Relaxed structures from a DFT study of these cases:
- cleavage on the (111) plane of TiAl (P4/mmm); L10 structure
- the (111) surface of TiAl (P4/mmm); L10 structure, cut between atomic planes 2.31 Å apart, with Ti and Al outermost on both sides

They can include metastable forms, forms that only their symmetry keeps from distorting, and reference structures, such as a clean host or a free molecule. Many lattices were held, and may come from another functional. Learned potentials proposed many of the starting structures, and made any amorphous part.

A slab (7 Al and 7 Ti atoms), relaxed in r2SCAN with the first 2 atoms held:
14
Lattice="2.8109 0 0 0 4.9398 0 0 0 26.4" pbc="T T F"
Ti 0 1.882 13.184
Al 1.405 4.352 13.184
Al 1.405 4.155 6.207
Ti 0 1.696 6.314
Ti 0 0.129 8.572
Al 1.405 2.6 8.55
Al 1.405 1.002 10.876
Ti 0 3.47 10.866
Ti 0 0.294 15.503
Al 1.405 2.762 15.493
Al 1.405 1.164 17.819
Ti 0 3.635 17.797
Ti 0 2.068 20.055
Al 1.405 4.549 20.162

A slab (7 Al and 7 Ti atoms, net moment 3.5 μB), relaxed in r2SCAN with the first 2 atoms held:
14
Lattice="2.8109 0 0 0 4.9398 0 0 0 26.4" pbc="T T F"
Ti 2.81 1.88 13.184
Al 1.404 4.35 13.184
Al 1.404 4.121 6.169
Ti 2.81 1.676 6.329
Ti 2.81 0.163 8.56
Al 1.404 2.624 8.552
Al 1.404 1.008 10.874
Ti 2.81 3.472 10.87
Ti 2.81 0.288 15.498
Al 1.404 2.753 15.495
Al 1.404 1.137 17.816
Ti 2.81 3.598 17.809
Ti 2.81 2.085 20.04
Al 1.404 4.579 20.2
